Relaxed structures: amorphous Sc0.6Al0.4O0.91N0.39 on GaN

The learned potential PET-MAD made the insulator by melting and quenching. DFT then relaxed each cell, the stacks only partly.

A periodic stack with two interfaces, and hydrogen caps where the channel is cut (Al21Ga120H18N143O54Sc32), relaxed in r2SCAN:
388
Lattice="9.5674 5.5237 0 -9.5674 5.5237 0 0 0 46.2547" pbc="T T T"
Ga -3.135 5.534 0.021
Ga 0.024 5.505 0
Ga 3.217 5.544 0.037
Ga -4.756 8.251 0
Ga -1.576 8.282 0.02
Ga 1.641 8.271 0.038
Ga -4.744 2.744 0.08
Ga 6.416 5.543 0.051
N 0.027 1.839 0.596
N -7.946 4.596 0.63
N -4.752 4.611 0.625
N -1.556 4.585 0.639
N 1.625 4.584 0.608
N 4.811 4.594 0.618
N -6.354 7.364 0.646
N 0.027 7.353 0.627
N -1.568 10.122 0.644
N -3.149 1.84 0.689
N -3.159 7.367 0.662
N 3.218 7.363 0.686
Ga -3.181 1.843 2.618
Ga 0.004 1.843 2.569
Ga -7.967 4.606 2.581
Ga -4.784 4.61 2.581
Ga -1.591 4.599 2.591
Ga 1.597 4.597 2.579
Ga 4.787 4.599 2.586
Ga -6.377 7.364 2.586
Ga -3.187 7.366 2.602
Ga 0.003 7.363 2.59
Ga 3.191 7.366 2.62
Ga -1.588 10.127 2.596
N 0 0 3.237
N -4.784 2.762 3.237
N -1.595 2.762 3.237
N 1.595 2.762 3.237
N 4.784 2.762 3.237
N -6.378 5.524 3.237
N -3.189 5.524 3.237
N 0 5.524 3.237
N 3.189 5.524 3.237
N 6.378 5.524 3.237
N -1.595 8.286 3.237
N 1.595 8.286 3.237
Ga 0 0 5.194
Ga -4.784 2.762 5.194
Ga -1.595 2.762 5.194
Ga 1.595 2.762 5.194
Ga 4.784 2.762 5.194
Ga -6.378 5.524 5.194
Ga -3.189 5.524 5.194
Ga 0 5.524 5.194
Ga 3.189 5.524 5.194
Ga 6.378 5.524 5.194
Ga -1.595 8.286 5.194
Ga 1.595 8.286 5.194
N -3.189 1.841 5.835
N 0 1.841 5.835
N 3.189 1.841 5.835
N -7.973 4.603 5.835
N -4.784 4.603 5.835
N -1.595 4.603 5.835
N 1.595 4.603 5.835
N 4.784 4.603 5.835
N 7.973 4.603 5.835
N -3.189 7.365 5.835
N 0 7.365 5.835
N 3.189 7.365 5.835
Ga -3.189 1.841 7.792
Ga 0 1.841 7.792
Ga 3.189 1.841 7.792
Ga -7.973 4.603 7.792
Ga -4.784 4.603 7.792
Ga -1.595 4.603 7.792
Ga 1.595 4.603 7.792
Ga 4.784 4.603 7.792
Ga 7.973 4.603 7.792
Ga -3.189 7.365 7.792
Ga 0 7.365 7.792
Ga 3.189 7.365 7.792
N 0 0 8.432
N -4.784 2.762 8.432
N -1.595 2.762 8.432
N 1.595 2.762 8.432
N 4.784 2.762 8.432
N -6.378 5.524 8.432
N -3.189 5.524 8.432
N 0 5.524 8.432
N 3.189 5.524 8.432
N 6.378 5.524 8.432
N -1.595 8.286 8.432
N 1.595 8.286 8.432
Ga 0 0 10.389
Ga -4.784 2.762 10.389
Ga -1.595 2.762 10.389
Ga 1.595 2.762 10.389
Ga 4.784 2.762 10.389
Ga -6.378 5.524 10.389
Ga -3.189 5.524 10.389
Ga 0 5.524 10.389
Ga 3.189 5.524 10.389
Ga 6.378 5.524 10.389
Ga -1.595 8.286 10.389
Ga 1.595 8.286 10.389
N -3.189 1.841 11.029
N 0 1.841 11.029
N 3.189 1.841 11.029
N -7.973 4.603 11.029
N -4.784 4.603 11.029
N -1.595 4.603 11.029
N 1.595 4.603 11.029
N 4.784 4.603 11.029
N 7.973 4.603 11.029
N -3.189 7.365 11.029
N 0 7.365 11.029
N 3.189 7.365 11.029
H -3.189 1.841 12.049
H 0 1.841 12.049
H 3.189 1.841 12.049
H -7.973 4.603 12.049
H -1.595 4.603 12.049
H 4.784 4.603 12.049
H -3.189 7.365 12.049
H 0 7.365 12.049
H 3.189 7.365 12.049
H -3.189 1.841 16.009
H 0 1.841 16.009
H 3.189 1.841 16.009
H -7.973 4.603 16.009
H -1.595 4.603 16.009
H 4.784 4.603 16.009
H -3.189 7.365 16.009
H 0 7.365 16.009
H 3.189 7.365 16.009
N -3.189 1.841 17.029
N 0 1.841 17.029
N 3.189 1.841 17.029
N -7.973 4.603 17.029
N -4.784 4.603 17.029
N -1.595 4.603 17.029
N 1.595 4.603 17.029
N 4.784 4.603 17.029
N 7.973 4.603 17.029
N -3.189 7.365 17.029
N 0 7.365 17.029
N 3.189 7.365 17.029
Ga 0 0 17.669
Ga -4.784 2.762 17.669
Ga -1.595 2.762 17.669
Ga 1.595 2.762 17.669
Ga 4.784 2.762 17.669
Ga -6.378 5.524 17.669
Ga -3.189 5.524 17.669
Ga 0 5.524 17.669
Ga 3.189 5.524 17.669
Ga 6.378 5.524 17.669
Ga -1.595 8.286 17.669
Ga 1.595 8.286 17.669
N 0 0 19.626
N -4.784 2.762 19.626
N -1.595 2.762 19.626
N 1.595 2.762 19.626
N 4.784 2.762 19.626
N -6.378 5.524 19.626
N -3.189 5.524 19.626
N 0 5.524 19.626
N 3.189 5.524 19.626
N 6.378 5.524 19.626
N -1.595 8.286 19.626
N 1.595 8.286 19.626
Ga -3.189 1.841 20.266
Ga 0 1.841 20.266
Ga 3.189 1.841 20.266
Ga -7.973 4.603 20.266
Ga -4.784 4.603 20.266
Ga -1.595 4.603 20.266
Ga 1.595 4.603 20.266
Ga 4.784 4.603 20.266
Ga 7.973 4.603 20.266
Ga -3.189 7.365 20.266
Ga 0 7.365 20.266
Ga 3.189 7.365 20.266
N -3.189 1.841 22.223
N 0 1.841 22.223
N 3.189 1.841 22.223
N -7.973 4.603 22.223
N -4.784 4.603 22.223
N -1.595 4.603 22.223
N 1.595 4.603 22.223
N 4.784 4.603 22.223
N 7.973 4.603 22.223
N -3.189 7.365 22.223
N 0 7.365 22.223
N 3.189 7.365 22.223
Ga 0 0 22.863
Ga -4.784 2.762 22.863
Ga -1.595 2.762 22.863
Ga 1.595 2.762 22.863
Ga 4.784 2.762 22.863
Ga -6.378 5.524 22.863
Ga -3.189 5.524 22.863
Ga 0 5.524 22.863
Ga 3.189 5.524 22.863
Ga 6.378 5.524 22.863
Ga -1.595 8.286 22.863
Ga 1.595 8.286 22.863
N 0 0 24.82
N -4.784 2.762 24.82
N -1.595 2.762 24.82
N 1.595 2.762 24.82
N 4.784 2.762 24.82
N -6.378 5.524 24.82
N -3.189 5.524 24.82
N 0 5.524 24.82
N 3.189 5.524 24.82
N 6.378 5.524 24.82
N -1.595 8.286 24.82
N 1.595 8.286 24.82
Ga -0.007 1.833 25.47
Ga 3.191 1.847 25.464
Ga -4.781 4.602 25.455
Ga -1.602 4.605 25.483
Ga 1.59 4.61 25.452
Ga 4.788 4.607 25.466
Ga 7.963 4.608 25.481
Ga -3.193 7.354 25.488
Ga 0.001 7.369 25.461
Ga 3.182 7.384 25.472
Ga 6.376 7.357 25.485
Ga 1.585 10.125 25.473
N -0.021 1.819 27.421
N 3.17 1.869 27.429
N -4.818 4.607 27.368
N -1.619 4.596 27.435
N 1.571 4.629 27.397
N 4.764 4.615 27.422
N 7.921 4.606 27.435
N -3.224 7.338 27.449
N 6.368 7.328 27.446
N -0.021 7.381 27.396
N 3.145 7.421 27.405
N 1.549 10.146 27.428
Ga -1.605 2.745 28.049
Ga 1.547 2.79 27.999
Ga -6.406 5.524 27.972
Ga -0.029 5.549 28.03
Ga 3.162 5.564 27.988
Ga -1.625 8.276 28.029
Ga -4.799 2.786 28.084
Ga 4.778 2.78 28.056
Ga 6.343 5.497 28.121
Ga 9.525 5.515 28.121
Ga 1.546 8.323 28.1
Ga -3.252 5.476 28.159
O -6.328 5.604 29.843
O 3.238 5.875 29.796
O -1.491 2.693 29.926
O 1.514 2.825 29.851
O 4.671 2.896 29.937
O 0.035 5.613 29.894
O -1.65 8.294 29.872
O -0.257 10.818 29.938
N -4.63 2.824 29.955
N -3.385 5.238 30.031
O 1.23 8.366 29.961
O 6.053 5.399 30.143
Al -5.111 4.554 30.608
Al 4.7 6.63 30.61
Sc 3.034 1.919 30.669
Al -2.84 3.529 30.844
Al -0.289 9.116 30.759
Sc 1.66 6.577 30.928
Sc 0.077 3.829 31.038
Sc -1.991 6.412 31.015
Al 5.721 3.774 31.088
Sc -1.402 0.862 31.375
O -3.102 7.951 32.045
N -1.572 4.661 32.08
O 3.613 6.857 32.056
O -0.147 7.547 32.067
O -1.121 10.033 32.147
N -3.109 2.121 32.175
O 1.373 4.956 32.244
N -5.236 4.399 32.412
O -0.204 2.213 32.455
O 4.747 4.411 32.479
O 2.741 1.865 32.58
Al 4.729 8.206 32.851
Sc -1.737 3.121 33.447
Sc -1.755 8.496 33.395
Sc 0.068 6.043 33.518
Al 3.838 5.76 33.557
Sc -6.061 5.803 33.663
Sc 1.642 3.172 33.787
Al 4.774 3.257 33.965
N 4.302 7.392 34.441
O 6.425 3.942 34.473
O -1.504 6.779 34.504
O -0.051 4.321 34.602
N 3.259 4.336 34.64
N -4.988 7.123 34.741
O 1.405 6.832 35.015
O -7.219 4.912 35.111
N -2.381 3.016 35.584
Sc 2.631 8.423 35.613
N 1.488 2.415 35.693
Sc -1.843 5.156 35.772
Al 5.537 7.572 35.79
Al 6.391 4.332 36.155
Sc 1.411 5.205 36.161
Al -7.693 6.179 36.347
Sc -0.409 2.567 36.48
O 5.836 5.955 36.508
Al -4.547 6.746 36.491
Sc 3.337 3.197 36.602
O -3.356 5.545 36.97
N -4.195 8.539 37.008
O 0.19 0.59 37.071
N 4.268 8.259 37.116
N -0.37 4.638 37.248
O -1.777 9.496 37.275
N -6.222 6.537 37.43
O 1.264 9.089 37.364
O 2.838 4.976 37.595
Al -0.175 10.092 37.871
Sc -3.558 3.774 38.21
Sc 4.582 6.241 38.232
Al -3.111 8.894 38.398
Sc 2.882 8.901 38.608
Al -0.799 5.462 38.791
Al -6.16 6.016 39.187
N -3.282 1.943 39.358
N 5.692 4.733 39.41
O -2.229 4.863 39.532
N -4.953 4.518 39.582
N 0.126 6.758 39.638
O -7.602 5.064 39.657
N 3.349 7.245 39.721
O -2.89 7.701 39.693
N -0.855 10.405 39.69
Al 7.104 5.876 39.768
Sc 1.895 6.114 40.292
O -5.52 7.204 40.295
Sc -3.647 5.89 40.509
Sc -1.114 8.025 40.635
Sc 5.022 3.373 40.748
Al 0.62 10.646 40.748
Sc 4.926 8.116 40.802
O -8.265 6.174 42.087
O 0.122 9.222 42.068
O 3.405 3.788 42.236
N -1.583 6.598 42.232
O 0.11 3.683 42.344
N -3.184 9.114 42.341
O -3.251 3.524 42.373
O 1.847 6.448 42.363
O 7.802 6.504 42.367
O -4.401 6.38 42.461
O 4.879 6.64 42.494
O 3.371 8.958 42.496
Sc -1.567 4.641 43.035
Sc -6.186 7.267 43.053
Sc -0.05 1.823 43.167
Sc 7.943 4.624 43.194
Sc 1.692 4.528 43.27
Sc 0.065 7.265 43.309
Al -3.025 7.386 43.331
Al -3.149 1.851 43.381
Sc 4.91 4.664 43.411
Al 3.313 7.32 43.371
Sc 1.763 10.024 43.366
Sc -4.71 4.552 43.49
O 1.706 2.705 44.32
N -6.352 5.599 44.309
O -1.693 2.696 44.37
O 0.068 5.483 44.379
O -3.017 5.614 44.433
O 3.244 5.659 44.426
O 6.463 5.662 44.442
O -4.662 8.221 44.396
O 1.755 8.165 44.422
O -1.576 8.253 44.41
O 0.031 10.97 44.385
O 4.89 8.142 44.494
Ga 1.642 2.731 46.208
Ga -1.586 2.752 46.235
Ga -9.541 5.508 46.242
Ga -6.356 5.54 46.182

A periodic stack with two interfaces, and hydrogen caps where the channel is cut (Al21Ga120H18N143O54Sc32), relaxed in r2SCAN:
388
Lattice="9.5674 5.5237 0 -9.5674 5.5237 0 0 0 46.5114" pbc="T T T"
Ga 0.007 5.542 0.01
Ga -3.175 5.568 0.02
Ga 0.001 0.039 0.062
Ga -1.619 2.775 0.059
Ga 1.582 2.778 0.109
Ga 4.777 2.789 0.068
Ga -6.356 5.587 0.086
Ga 1.612 8.305 0.278
N 3.219 7.351 0.501
N -3.226 1.863 0.627
N -4.77 4.635 0.64
N 1.632 4.662 0.571
N 4.811 4.658 0.577
N 0.012 7.383 0.648
N -0.015 1.868 0.683
N 3.189 1.878 0.731
N -7.961 4.627 0.669
N -1.578 4.642 0.675
N 7.981 4.656 0.668
N -3.179 7.403 0.655
Ga 4.79 4.621 2.535
Ga -0.006 1.847 2.619
Ga 3.194 1.85 2.639
Ga -7.975 4.62 2.64
Ga -4.775 4.602 2.588
Ga -1.595 4.607 2.605
Ga 1.609 4.622 2.553
Ga 7.961 4.614 2.588
Ga 3.217 7.342 2.557
Ga -3.191 7.37 2.595
Ga -0.015 7.36 2.622
Ga 6.371 7.358 2.566
N 0 0 3.237
N -4.784 2.762 3.237
N -1.595 2.762 3.237
N 1.595 2.762 3.237
N 4.784 2.762 3.237
N -6.378 5.524 3.237
N -3.189 5.524 3.237
N 0 5.524 3.237
N 3.189 5.524 3.237
N 6.378 5.524 3.237
N -1.595 8.286 3.237
N 1.595 8.286 3.237
Ga 0 0 5.194
Ga -4.784 2.762 5.194
Ga -1.595 2.762 5.194
Ga 1.595 2.762 5.194
Ga 4.784 2.762 5.194
Ga -6.378 5.524 5.194
Ga -3.189 5.524 5.194
Ga 0 5.524 5.194
Ga 3.189 5.524 5.194
Ga 6.378 5.524 5.194
Ga -1.595 8.286 5.194
Ga 1.595 8.286 5.194
N -3.189 1.841 5.835
N 0 1.841 5.835
N 3.189 1.841 5.835
N -7.973 4.603 5.835
N -4.784 4.603 5.835
N -1.595 4.603 5.835
N 1.595 4.603 5.835
N 4.784 4.603 5.835
N 7.973 4.603 5.835
N -3.189 7.365 5.835
N 0 7.365 5.835
N 3.189 7.365 5.835
Ga -3.189 1.841 7.792
Ga 0 1.841 7.792
Ga 3.189 1.841 7.792
Ga -7.973 4.603 7.792
Ga -4.784 4.603 7.792
Ga -1.595 4.603 7.792
Ga 1.595 4.603 7.792
Ga 4.784 4.603 7.792
Ga 7.973 4.603 7.792
Ga -3.189 7.365 7.792
Ga 0 7.365 7.792
Ga 3.189 7.365 7.792
N 0 0 8.432
N -4.784 2.762 8.432
N -1.595 2.762 8.432
N 1.595 2.762 8.432
N 4.784 2.762 8.432
N -6.378 5.524 8.432
N -3.189 5.524 8.432
N 0 5.524 8.432
N 3.189 5.524 8.432
N 6.378 5.524 8.432
N -1.595 8.286 8.432
N 1.595 8.286 8.432
Ga 0 0 10.389
Ga -4.784 2.762 10.389
Ga -1.595 2.762 10.389
Ga 1.595 2.762 10.389
Ga 4.784 2.762 10.389
Ga -6.378 5.524 10.389
Ga -3.189 5.524 10.389
Ga 0 5.524 10.389
Ga 3.189 5.524 10.389
Ga 6.378 5.524 10.389
Ga -1.595 8.286 10.389
Ga 1.595 8.286 10.389
N -3.189 1.841 11.029
N 0 1.841 11.029
N 3.189 1.841 11.029
N -7.973 4.603 11.029
N -4.784 4.603 11.029
N -1.595 4.603 11.029
N 1.595 4.603 11.029
N 4.784 4.603 11.029
N 7.973 4.603 11.029
N -3.189 7.365 11.029
N 0 7.365 11.029
N 3.189 7.365 11.029
H -3.189 1.841 12.049
H 0 1.841 12.049
H 3.189 1.841 12.049
H -7.973 4.603 12.049
H -1.595 4.603 12.049
H 4.784 4.603 12.049
H -3.189 7.365 12.049
H 0 7.365 12.049
H 3.189 7.365 12.049
H -3.189 1.841 16.009
H 0 1.841 16.009
H 3.189 1.841 16.009
H -7.973 4.603 16.009
H -1.595 4.603 16.009
H 4.784 4.603 16.009
H -3.189 7.365 16.009
H 0 7.365 16.009
H 3.189 7.365 16.009
N -3.189 1.841 17.029
N 0 1.841 17.029
N 3.189 1.841 17.029
N -7.973 4.603 17.029
N -4.784 4.603 17.029
N -1.595 4.603 17.029
N 1.595 4.603 17.029
N 4.784 4.603 17.029
N 7.973 4.603 17.029
N -3.189 7.365 17.029
N 0 7.365 17.029
N 3.189 7.365 17.029
Ga 0 0 17.669
Ga -4.784 2.762 17.669
Ga -1.595 2.762 17.669
Ga 1.595 2.762 17.669
Ga 4.784 2.762 17.669
Ga -6.378 5.524 17.669
Ga -3.189 5.524 17.669
Ga 0 5.524 17.669
Ga 3.189 5.524 17.669
Ga 6.378 5.524 17.669
Ga -1.595 8.286 17.669
Ga 1.595 8.286 17.669
N 0 0 19.626
N -4.784 2.762 19.626
N -1.595 2.762 19.626
N 1.595 2.762 19.626
N 4.784 2.762 19.626
N -6.378 5.524 19.626
N -3.189 5.524 19.626
N 0 5.524 19.626
N 3.189 5.524 19.626
N 6.378 5.524 19.626
N -1.595 8.286 19.626
N 1.595 8.286 19.626
Ga -3.189 1.841 20.266
Ga 0 1.841 20.266
Ga 3.189 1.841 20.266
Ga -7.973 4.603 20.266
Ga -4.784 4.603 20.266
Ga -1.595 4.603 20.266
Ga 1.595 4.603 20.266
Ga 4.784 4.603 20.266
Ga 7.973 4.603 20.266
Ga -3.189 7.365 20.266
Ga 0 7.365 20.266
Ga 3.189 7.365 20.266
N -3.189 1.841 22.223
N 0 1.841 22.223
N 3.189 1.841 22.223
N -7.973 4.603 22.223
N -4.784 4.603 22.223
N -1.595 4.603 22.223
N 1.595 4.603 22.223
N 4.784 4.603 22.223
N 7.973 4.603 22.223
N -3.189 7.365 22.223
N 0 7.365 22.223
N 3.189 7.365 22.223
Ga 0 0 22.863
Ga -4.784 2.762 22.863
Ga -1.595 2.762 22.863
Ga 1.595 2.762 22.863
Ga 4.784 2.762 22.863
Ga -6.378 5.524 22.863
Ga -3.189 5.524 22.863
Ga 0 5.524 22.863
Ga 3.189 5.524 22.863
Ga 6.378 5.524 22.863
Ga -1.595 8.286 22.863
Ga 1.595 8.286 22.863
N 0 0 24.82
N -4.784 2.762 24.82
N -1.595 2.762 24.82
N 1.595 2.762 24.82
N 4.784 2.762 24.82
N -6.378 5.524 24.82
N -3.189 5.524 24.82
N 0 5.524 24.82
N 3.189 5.524 24.82
N 6.378 5.524 24.82
N -1.595 8.286 24.82
N 1.595 8.286 24.82
Ga -1.592 4.603 25.421
Ga -3.181 7.369 25.44
Ga 6.363 7.363 25.448
Ga 0.013 1.823 25.496
Ga -4.806 4.601 25.475
Ga 1.607 4.604 25.451
Ga 4.788 4.612 25.451
Ga 7.982 4.612 25.476
Ga -6.39 7.343 25.482
Ga 0.012 7.366 25.476
Ga 3.174 7.365 25.497
Ga 1.582 10.11 25.533
N -1.617 4.577 27.343
N -4.843 4.601 27.446
N 1.649 4.598 27.378
N 4.814 4.588 27.386
N -3.184 7.349 27.401
N -0.002 7.319 27.411
N 3.163 7.343 27.45
N 6.33 7.355 27.381
N -1.582 10.12 27.409
N 0.032 1.801 27.476
N -6.4 7.289 27.454
N 1.554 10.041 27.481
Ga -1.613 2.717 27.907
Ga -3.219 5.492 27.916
Ga -4.798 8.263 27.92
Ga 0.019 5.468 28.002
Ga -1.56 8.284 28
Ga 1.62 2.78 28.053
Ga 3.235 5.513 28.062
Ga 6.411 5.508 28.057
Ga 4.746 8.285 28.058
Ga -6.465 5.438 28.206
Ga 1.55 8.199 28.254
Ga -0.009 10.962 28.262
O -1.704 2.871 29.751
N -0.079 5.16 29.838
O -3.116 5.512 29.82
O -4.798 8.262 29.798
O -1.629 8.273 29.85
O 1.943 3.124 29.899
O 3.618 5.351 29.922
O 6.559 5.796 29.865
O 4.523 8.297 29.918
O -6.765 5.155 30.045
N -0.067 10.862 30.147
N 1.432 7.917 30.159
Al -1.748 4.554 30.302
Al 3.495 3.696 30.537
Sc -3.203 7.382 30.583
Sc 5.054 6.654 30.843
Al 0.725 6.387 30.941
Sc -1.414 1.242 30.973
Al 0.498 3.704 31.003
Al -8.114 5.916 31.14
Sc 2.927 8.848 31.138
Sc -0.41 9.055 31.305
N 0.446 1.999 31.769
O -1.237 4.253 31.933
O 1.332 4.959 32.089
O -0.239 7.129 32.202
O 6.554 7.146 32.241
O 3.701 3.658 32.3
O -6.696 6.407 32.264
O 3.674 7.096 32.348
O -3.652 7.11 32.409
O 1.246 9.984 32.43
O -1.958 9.325 32.802
Sc -4.992 5.828 33.049
Sc 1.942 2.415 33.062
Sc 3.02 5.435 33.198
Sc -2.404 3.716 33.411
Sc 5.595 3.316 33.643
N -4.471 3.89 33.583
Sc -0.107 6.043 33.926
Sc 5.543 7.05 33.976
Al -8.295 5.145 34.141
N 4.769 5.151 34.389
Al -1.239 9.002 34.412
O -5.054 7.1 34.598
N 1.302 1.457 34.702
N -1.831 5.232 34.807
O 0.037 7.847 34.819
O -0.404 10.486 34.831
N -2.257 2.298 35.029
N 1.858 5.625 35.091
O -2.7 8.425 35.231
Al -5.232 3.737 35.265
N -6.934 4.499 35.294
O 3.954 7.514 35.582
Sc -0.562 1.288 35.665
Al 3.709 5.7 35.808
Sc 1.801 7.999 35.835
Sc -6.569 6.558 35.887
Sc -3.276 6.589 35.878
Al -2.165 3.874 36.06
O -3.953 4.215 36.48
Sc 1.384 4.476 36.906
O -0.702 3.635 37.125
O 1.922 2.462 37.233
N -5.015 6.796 37.281
N 3.51 4.839 37.401
O -0.642 0.621 37.678
O -2.354 5.96 37.664
O 1.678 7.964 37.717
Sc 3.718 2.816 38.23
Sc 7.19 5.18 38.34
Sc -4.44 5.076 38.359
Sc 0.752 1.65 38.683
Sc -1.052 4.409 38.96
N 1.177 5.048 39.024
Al -2.477 7.121 38.954
Al 3.066 5.519 39.054
O -5.833 3.898 39.196
N -2.305 8.894 39.211
Al 2.268 8.421 39.296
O -3.002 4.013 39.61
N 6.017 6.154 39.553
O 2.544 1.979 39.791
O -3.951 6.623 39.907
O -0.105 2.836 39.992
O -1.165 6.306 40.01
O 3.848 4.182 40.147
N 3.043 6.961 40.185
Al 0.723 6.449 40.26
Sc 5.022 7.857 40.269
N 0.741 8.382 40.5
Sc 1.562 3.628 40.777
Al 5.354 5.046 40.868
Sc -1.381 8.531 40.979
Sc -5.264 7.708 41.194
Sc -3.05 5.155 41.314
O 1.255 5.443 41.722
O -4.406 3.616 41.958
Al 1.047 9.22 42.108
N 5.67 3.646 42.195
N 4.992 6.425 42.177
O -7.303 4.908 42.436
Sc 2.798 6.518 42.429
O -0.606 9.921 42.375
O 2.64 2.602 42.458
O -1.941 4.013 42.504
O -4.502 6.291 42.476
O -1.631 6.983 42.474
Sc -3.319 2.339 43.313
Sc -5.427 4.675 43.332
O 1.25 7.853 43.302
Al 5.223 5.102 43.468
Sc -3.302 7.595 43.613
Sc -7.954 6.413 43.694
Al -0.384 7.233 43.745
Al 3.089 3.385 44.007
Al -1.341 10.201 43.997
Al -1.648 4.622 44.089
N 3.434 5.187 44.254
N 6.678 5.65 44.454
O -4.784 3.041 44.555
O -0.275 5.657 44.638
N -1.47 8.453 44.649
O 0.059 0.057 44.71
O 4.618 2.707 44.734
O -3.043 5.62 44.679
O 1.693 2.645 44.803
O -1.789 3.009 44.782
O -6.498 5.65 44.783
Ga 3.25 5.493 46.191
Ga -4.756 2.827 46.401
Ga 6.424 5.574 46.351
Ga -1.593 8.35 46.498
